Relaxed structures from a DFT study of HfBr4 adsorbed on bare monoclinic WO3(001)

They can include metastable forms and reference structures, such as a clean host or a free molecule. Learned potentials proposed many of the starting structures, and made any amorphous part.

A slab (Br4HfO96W32), relaxed in r2SCAN+rVV10 with the first 64 atoms held:
133
Lattice="10.4162 0 0 -0.0416 10.4161 0 0 0 37" pbc="T T F"
O 4.424 1.112 5
O 9.318 1.441 5.007
O 9.612 6.32 5
O 4.089 6.649 5.007
W 4.149 1.048 6.661
W 9.277 1.123 6.662
O 8.126 4.812 6.746
O 2.88 4.854 6.699
W 4.048 6.331 6.662
W 9.336 6.256 6.661
O 2.897 10.02 6.746
O 8.067 10.062 6.699
O 2.665 2.281 6.782
O 5.561 5.127 6.781
O 7.852 7.489 6.782
O 0.332 10.335 6.781
O 7.856 2.3 7.171
O 0.109 2.528 7.24
O 5.28 2.561 7.194
O 0.368 5.108 7.168
O 2.628 7.508 7.171
O 5.297 7.737 7.24
O 0.051 7.769 7.194
O 5.555 10.316 7.168
W 1.564 3.659 7.407
W 6.673 3.763 7.408
W 6.751 8.867 7.407
W 1.444 8.971 7.408
O 9.296 0.739 8.964
O 3.805 1.02 8.976
O 4.067 5.947 8.964
O 8.992 6.228 8.976
O 1.916 3.687 9.095
O 6.723 4.072 9.104
O 7.103 8.895 9.095
O 1.494 9.28 9.104
W 4.215 0.994 10.665
W 9.344 1.102 10.664
O 0.459 2.131 10.727
O 5.624 2.179 10.667
O 8.207 2.538 10.728
O 0.05 4.708 10.725
W 9.402 6.202 10.665
W 4.115 6.31 10.664
O 5.646 7.339 10.727
O 0.395 7.387 10.667
O 2.978 7.746 10.728
O 5.237 9.916 10.725
O 3.039 2.491 11.233
O 5.211 4.751 11.222
O 2.626 5.152 11.223
O 8.226 7.699 11.233
O -0.018 9.959 11.222
O 7.813 10.36 11.223
W 1.601 3.622 11.293
W 6.707 3.693 11.293
O 7.883 5.107 11.284
W 6.788 8.83 11.293
W 1.478 8.902 11.293
O 2.654 10.315 11.284
O 4.554 1.029 12.857
O 9.432 1.367 12.868
O 9.741 6.237 12.857
O 4.203 6.575 12.868
O 6.744 3.251 12.98
O 1.206 3.588 12.986
O 1.511 8.453 12.974
O 6.391 8.804 12.987
W 4.244 6.125 14.548
W 9.34 6.201 14.549
W 9.485 0.919 14.556
W 4.15 0.979 14.557
O 2.727 2.127 14.633
O 3.075 4.71 14.553
O 8.328 4.671 14.606
O 5.752 5.087 14.601
O 7.905 7.339 14.597
O 3.102 9.868 14.599
O 8.261 9.933 14.577
O 0.527 10.295 14.603
O 7.971 2.092 15.127
O 5.304 2.498 15.121
O 0.494 5.139 15.093
O 2.733 7.277 15.112
O 0.06 7.711 15.121
O 5.681 10.338 15.118
O 0.133 2.454 15.166
W 6.826 3.508 15.155
W 1.541 3.634 15.176
O 5.309 7.656 15.16
W 1.6 8.71 15.17
W 6.726 8.827 15.167
O 9.521 0.572 16.745
O 4.248 5.747 16.725
O 9.047 6.132 16.736
O 3.859 0.907 16.755
O 1.92 3.643 16.869
O 6.875 3.921 16.866
O 7.131 8.754 16.853
O 1.671 9.093 16.862
O 5.699 2.084 18.447
W 4.281 6.023 18.429
W 9.411 6.215 18.424
W 9.535 0.82 18.464
W 4.22 0.993 18.452
O 8.347 2.386 18.496
O 0.471 7.283 18.533
O 3.144 7.548 18.646
O 5.321 9.878 18.629
O 0.499 2.061 18.67
O 5.692 7.213 18.709
O 0.125 4.725 18.765
O 7.951 10.244 18.941
O 3.106 2.397 18.962
W 6.965 3.502 18.982
O 5.37 4.638 19.02
O 0.153 9.849 19.002
O 8.024 5.005 19.112
O 2.802 5.054 19.086
O 8.323 7.571 19.053
W 1.734 8.702 19.15
W 6.768 8.779 19.134
O 2.806 10.211 19.122
W 1.595 3.572 19.186
O 6.917 3.004 20.67
O 1.652 8.369 20.802
O 6.58 8.808 20.813
O 1.415 3.478 20.859
Br 4.655 1.042 21.449
Br 9.346 1.228 21.44
Hf 6.975 1.703 22.343
Br 6.909 3.639 23.836
Br 7.018 10.285 23.999

A slab (Br4HfO96W32), relaxed in r2SCAN+rVV10 with the first 64 atoms held:
133
Lattice="10.4162 0 0 -0.0416 10.4161 0 0 0 37" pbc="T T F"
O 4.424 1.112 5
O 9.318 1.441 5.007
O 9.612 6.32 5
O 4.089 6.649 5.007
W 4.149 1.048 6.661
W 9.277 1.123 6.662
O 8.126 4.812 6.746
O 2.88 4.854 6.699
W 4.048 6.331 6.662
W 9.336 6.256 6.661
O 2.897 10.02 6.746
O 8.067 10.062 6.699
O 2.665 2.281 6.782
O 5.561 5.127 6.781
O 7.852 7.489 6.782
O 0.332 10.335 6.781
O 7.856 2.3 7.171
O 0.109 2.528 7.24
O 5.28 2.561 7.194
O 0.368 5.108 7.168
O 2.628 7.508 7.171
O 5.297 7.737 7.24
O 0.051 7.769 7.194
O 5.555 10.316 7.168
W 1.564 3.659 7.407
W 6.673 3.763 7.408
W 6.751 8.867 7.407
W 1.444 8.971 7.408
O 9.296 0.739 8.964
O 3.805 1.02 8.976
O 4.067 5.947 8.964
O 8.992 6.228 8.976
O 1.916 3.687 9.095
O 6.723 4.072 9.104
O 7.103 8.895 9.095
O 1.494 9.28 9.104
W 4.215 0.994 10.665
W 9.344 1.102 10.664
O 0.459 2.131 10.727
O 5.624 2.179 10.667
O 8.207 2.538 10.728
O 0.05 4.708 10.725
W 9.402 6.202 10.665
W 4.115 6.31 10.664
O 5.646 7.339 10.727
O 0.395 7.387 10.667
O 2.978 7.746 10.728
O 5.237 9.916 10.725
O 3.039 2.491 11.233
O 5.211 4.751 11.222
O 2.626 5.152 11.223
O 8.226 7.699 11.233
O -0.018 9.959 11.222
O 7.813 10.36 11.223
W 1.601 3.622 11.293
W 6.707 3.693 11.293
O 7.883 5.107 11.284
W 6.788 8.83 11.293
W 1.478 8.902 11.293
O 2.654 10.315 11.284
O 4.554 1.029 12.857
O 9.432 1.367 12.868
O 9.741 6.237 12.857
O 4.203 6.575 12.868
O 6.751 3.228 12.969
O 1.221 3.62 12.993
O 1.524 8.461 12.979
O 6.405 8.83 12.989
W 4.143 1.011 14.548
W 9.508 0.937 14.551
O 2.707 2.138 14.591
O 3.09 4.732 14.642
O 8.338 4.661 14.606
O 5.775 5.082 14.555
W 4.294 6.138 14.558
W 9.322 6.21 14.555
O 7.908 7.353 14.604
O 3.105 9.887 14.627
O 8.284 9.933 14.608
O 0.536 10.3 14.595
O 7.966 2.057 15.128
O 0.111 2.483 15.102
O 5.28 2.51 15.103
O 0.494 5.141 15.143
O 2.754 7.299 15.139
O 0.077 7.709 15.11
O 5.333 7.691 15.118
O 5.672 10.372 15.12
W 6.841 3.49 15.155
W 1.542 3.649 15.167
W 1.612 8.708 15.165
W 6.736 8.884 15.175
O 4.454 5.853 16.693
O 8.991 6.169 16.723
O 9.64 0.635 16.788
O 3.799 0.972 16.789
O 6.873 3.858 16.848
O 1.871 3.474 16.874
O 7.099 8.868 16.872
O 1.64 9.119 16.871
W 4.409 6.064 18.419
W 9.302 6.234 18.433
O 0.459 7.278 18.401
O 3.18 7.613 18.438
W 9.604 0.839 18.503
W 4.107 1.011 18.487
O 0.109 4.688 18.531
O 5.641 2.06 18.64
O 8.372 2.348 18.634
O 2.792 5.07 18.658
O 5.755 7.3 18.687
O 5.315 9.966 18.759
O 8.308 7.678 18.936
O 0.488 2.091 18.982
O 5.394 4.636 18.954
O 7.986 5.014 19.004
W 1.732 8.584 19.002
O 3.07 2.406 19.11
W 6.945 3.43 19.128
W 1.579 3.733 19.076
O 0.194 9.852 19.076
O 8.034 10.309 19.091
W 6.776 8.882 19.186
O 2.795 10.172 19.165
O 1.697 7.922 20.613
O 1.54 4.243 20.739
O 6.929 3.211 20.801
O 6.614 8.768 20.859
Br 4.167 6.224 21.3
Br 9.609 6.18 21.349
Hf 1.678 6.167 22.071
Br 1.635 8.012 23.717
Br 1.8 4.427 23.828

A slab (Br4HfO96W32), relaxed in r2SCAN+rVV10 with the first 64 atoms held:
133
Lattice="10.4162 0 0 -0.0416 10.4161 0 0 0 37" pbc="T T F"
O 4.424 1.112 5
O 9.318 1.441 5.007
O 9.612 6.32 5
O 4.089 6.649 5.007
W 4.149 1.048 6.661
W 9.277 1.123 6.662
O 8.126 4.812 6.746
O 2.88 4.854 6.699
W 4.048 6.331 6.662
W 9.336 6.256 6.661
O 2.897 10.02 6.746
O 8.067 10.062 6.699
O 2.665 2.281 6.782
O 5.561 5.127 6.781
O 7.852 7.489 6.782
O 0.332 10.335 6.781
O 7.856 2.3 7.171
O 0.109 2.528 7.24
O 5.28 2.561 7.194
O 0.368 5.108 7.168
O 2.628 7.508 7.171
O 5.297 7.737 7.24
O 0.051 7.769 7.194
O 5.555 10.316 7.168
W 1.564 3.659 7.407
W 6.673 3.763 7.408
W 6.751 8.867 7.407
W 1.444 8.971 7.408
O 9.296 0.739 8.964
O 3.805 1.02 8.976
O 4.067 5.947 8.964
O 8.992 6.228 8.976
O 1.916 3.687 9.095
O 6.723 4.072 9.104
O 7.103 8.895 9.095
O 1.494 9.28 9.104
W 4.215 0.994 10.665
W 9.344 1.102 10.664
O 0.459 2.131 10.727
O 5.624 2.179 10.667
O 8.207 2.538 10.728
O 0.05 4.708 10.725
W 9.402 6.202 10.665
W 4.115 6.31 10.664
O 5.646 7.339 10.727
O 0.395 7.387 10.667
O 2.978 7.746 10.728
O 5.237 9.916 10.725
O 3.039 2.491 11.233
O 5.211 4.751 11.222
O 2.626 5.152 11.223
O 8.226 7.699 11.233
O -0.018 9.959 11.222
O 7.813 10.36 11.223
W 1.601 3.622 11.293
W 6.707 3.693 11.293
O 7.883 5.107 11.284
W 6.788 8.83 11.293
W 1.478 8.902 11.293
O 2.654 10.315 11.284
O 4.554 1.029 12.857
O 9.432 1.367 12.868
O 9.741 6.237 12.857
O 4.203 6.575 12.868
O 6.751 3.227 12.969
O 1.22 3.619 12.993
O 1.524 8.461 12.979
O 6.404 8.829 12.989
W 4.144 1.012 14.549
W 9.506 0.935 14.551
O 2.707 2.138 14.591
O 3.089 4.731 14.64
O 8.338 4.66 14.604
O 5.775 5.082 14.554
W 4.293 6.136 14.557
W 9.322 6.211 14.556
O 7.908 7.353 14.604
O 3.105 9.887 14.628
O 8.283 9.932 14.606
O 0.536 10.3 14.596
O 7.966 2.056 15.128
O 0.11 2.482 15.103
O 5.28 2.51 15.104
O 0.494 5.141 15.143
O 2.754 7.299 15.138
O 0.077 7.71 15.11
O 5.333 7.69 15.12
O 5.672 10.371 15.119
W 6.841 3.49 15.154
W 1.54 3.647 15.167
W 1.613 8.708 15.166
W 6.735 8.882 15.175
O 4.449 5.849 16.691
O 8.993 6.168 16.722
O 9.636 0.631 16.788
O 3.801 0.971 16.788
O 6.875 3.861 16.846
O 1.87 3.471 16.873
O 7.098 8.869 16.872
O 1.642 9.119 16.872
W 4.407 6.061 18.417
W 9.312 6.24 18.43
O 0.462 7.275 18.4
O 3.178 7.61 18.437
W 9.601 0.834 18.503
W 4.115 1.017 18.485
O 0.107 4.682 18.53
O 5.641 2.062 18.629
O 8.37 2.343 18.629
O 2.789 5.065 18.658
O 5.753 7.297 18.682
O 5.312 9.963 18.763
O 8.306 7.675 18.934
O 0.485 2.085 18.98
O 5.393 4.632 18.951
O 7.99 5.014 19.009
W 1.741 8.594 19.004
O 3.067 2.401 19.111
W 6.953 3.439 19.125
W 1.577 3.729 19.075
O 0.19 9.845 19.073
O 8.031 10.305 19.095
W 6.774 8.877 19.187
O 2.796 10.171 19.171
O 1.699 7.925 20.612
O 1.537 4.241 20.738
O 6.929 3.208 20.797
O 6.612 8.755 20.859
Br 4.167 6.222 21.295
Br 9.609 6.183 21.348
Hf 1.678 6.165 22.067
Br 1.638 8.012 23.713
Br 1.8 4.428 23.826

A slab (Br4HfO96W32), relaxed in r2SCAN+rVV10 with the first 64 atoms held:
133
Lattice="10.4162 0 0 -0.0416 10.4161 0 0 0 37" pbc="T T F"
O 4.424 1.112 5
O 9.318 1.441 5.007
O 9.612 6.32 5
O 4.089 6.649 5.007
W 4.149 1.048 6.661
W 9.277 1.123 6.662
O 8.126 4.812 6.746
O 2.88 4.854 6.699
W 4.048 6.331 6.662
W 9.336 6.256 6.661
O 2.897 10.02 6.746
O 8.067 10.062 6.699
O 2.665 2.281 6.782
O 5.561 5.127 6.781
O 7.852 7.489 6.782
O 0.332 10.335 6.781
O 7.856 2.3 7.171
O 0.109 2.528 7.24
O 5.28 2.561 7.194
O 0.368 5.108 7.168
O 2.628 7.508 7.171
O 5.297 7.737 7.24
O 0.051 7.769 7.194
O 5.555 10.316 7.168
W 1.564 3.659 7.407
W 6.673 3.763 7.408
W 6.751 8.867 7.407
W 1.444 8.971 7.408
O 9.296 0.739 8.964
O 3.805 1.02 8.976
O 4.067 5.947 8.964
O 8.992 6.228 8.976
O 1.916 3.687 9.095
O 6.723 4.072 9.104
O 7.103 8.895 9.095
O 1.494 9.28 9.104
W 4.215 0.994 10.665
W 9.344 1.102 10.664
O 0.459 2.131 10.727
O 5.624 2.179 10.667
O 8.207 2.538 10.728
O 0.05 4.708 10.725
W 9.402 6.202 10.665
W 4.115 6.31 10.664
O 5.646 7.339 10.727
O 0.395 7.387 10.667
O 2.978 7.746 10.728
O 5.237 9.916 10.725
O 3.039 2.491 11.233
O 5.211 4.751 11.222
O 2.626 5.152 11.223
O 8.226 7.699 11.233
O -0.018 9.959 11.222
O 7.813 10.36 11.223
W 1.601 3.622 11.293
W 6.707 3.693 11.293
O 7.883 5.107 11.284
W 6.788 8.83 11.293
W 1.478 8.902 11.293
O 2.654 10.315 11.284
O 4.554 1.029 12.857
O 9.432 1.367 12.868
O 9.741 6.237 12.857
O 4.203 6.575 12.868
O 6.742 3.252 12.975
O 1.177 3.57 12.979
O 1.508 8.48 12.979
O 6.375 8.784 12.991
O 3.051 4.691 14.485
W 4.194 6.1 14.542
O 8.243 9.92 14.504
W 9.428 0.923 14.559
W 4.15 1.008 14.565
O 2.705 2.126 14.595
O 8.332 4.666 14.595
O 5.733 5.091 14.609
W 9.351 6.199 14.551
O 7.905 7.325 14.594
O 3.087 9.894 14.636
O 0.489 10.307 14.69
O 7.955 2.085 15.122
O 5.3 2.505 15.111
O 0.506 5.127 15.081
O 2.737 7.29 15.081
O 0.068 7.709 15.094
W 6.707 8.814 15.111
O 5.677 10.32 15.091
O 0.105 2.439 15.208
W 6.823 3.542 15.164
W 1.514 3.599 15.165
O 5.327 7.633 15.214
W 1.592 8.734 15.18
O 4.091 5.641 16.683
O 9.129 6.123 16.709
O 3.897 0.994 16.756
O 1.944 3.592 16.845
O 6.893 3.973 16.846
O 7.232 8.855 16.801
O 9.315 0.513 16.851
O 1.665 9.026 16.886
O 5.702 7.174 18.338
W 4.135 5.941 18.385
W 9.435 6.206 18.41
O 5.388 9.883 18.374
W 4.266 1.046 18.471
O 5.697 2.191 18.462
W 9.434 0.787 18.564
O 0.477 1.981 18.613
O 8.325 2.385 18.615
O 0.114 4.655 18.668
O 0.522 7.225 18.663
O 3.197 7.525 18.722
O 8.335 7.639 18.837
W 6.665 8.622 18.795
O 3.093 2.372 19.015
O 2.721 4.99 19.031
O 0.142 9.821 19.014
O 2.845 10.19 19.031
W 6.963 3.563 19.11
O 5.359 4.754 19.06
O 8.068 5.084 19.135
W 1.505 3.471 19.151
W 1.735 8.734 19.183
O 7.899 10.233 19.289
O 6.397 8.584 20.552
O 6.891 3.239 20.762
O 1.3 3.441 20.823
O 1.744 8.486 20.849
Br 5.025 0.788 21.136
Br 9.449 1.372 21.404
Hf 7.509 10.039 21.559
Br 9.089 8.142 21.985
Br 6.985 0.014 23.927
